Monoclinic LaPd2Sn2 from first principles

This crystal was built from BaPd2Sn2 (C2/m; itself a constructed crystal) by replacing Ba by La.

The geometry is from r2SCAN (our DFT code, 500 eV cutoff) under symmetry constraints. Values from the hybrid HSE06 (our DFT code) follow a separate relaxation.

Computing times, on virtual CPUs of a shared AMD EPYC server
Method | k-points | One run
r2SCAN (our DFT code) | 8×8×8 | 1.6 min on 1 CPU
r2SCAN+SOC (our DFT code) | 8×8×8 | 2.3 min on 2 CPUs
HSE06 (our DFT code) | 7×7×7 | 87 s on 4 CPUs
HSEsol (our DFT code) | 7×7×7 | 79 s on 4 CPUs
One run is the wall time to compute the 5-atom cell from scratch, at fixed geometry with those k-points, plus any analysis of its bands, orbitals and charges, which differs between methods.

The plasma energy is the unscreened one, from the bands' slopes on the Fermi surface, which was sampled on a fine grid of its own, and not on the k-mesh. It is not the plasmon's energy, which is shifted by transitions between bands. Among metals that have been measured, Drude fits to optical data mostly come within 10% of such values for simple and noble metals. They are up to about 40% lower for transition metals and their compounds, and lower still for strongly correlated ones. The mean over directions is a root mean square. The product ρλ of resistivity and mean free path follows from the Fermi surface alone, which was sampled on a fine grid of its own, and not on the k-mesh. It assumes one mean free path λ for all electrons, and gives neither ρ nor λ by itself. The smaller it is, the less resistivity a thin film's or wire's surfaces add. As a guide to real films it is rough: among metals that have been measured, fits to resistivity against thickness match it for some, and are larger for most, at times tenfold. The mean over directions is a harmonic one. HSE06 tends to make a metal's bands too wide and its moments too large, so a GGA is often nearer to measurement.

Monoclinic, C2/m (No. 12), with a = 11.309 Å, b = 4.641 Å, c = 4.748 Å, β = 111.9°
Pd 4i (0.7517, 0, 0.194)
Sn 4i (0.3643, 0, 0.406)
La 2a (0, 0, 0)

Property | Method and value
Formation energy (eV/atom) | r2SCAN gives −0.839, HSE06 gives −0.961
Volume per atom (Å³) | r2SCAN gives 23.12, HSE06 gives 23.03
Drude plasma energy (mean over directions), in eV | r2SCAN gives 5.16
Resistivity times mean free path, ρλ (mean over directions), in 10⁻¹⁶ Ω m² | r2SCAN gives 13.0

It has no band gap in r2SCAN. It has none in HSE06 or HSEsol either. GAM in the program VASP disagrees on the formation energy, giving −0.589 eV/atom.

At 0 K, PBEsol in our DFT code finds an imaginary vibration in a supercell of 135 atoms, which may only come from too few k-points.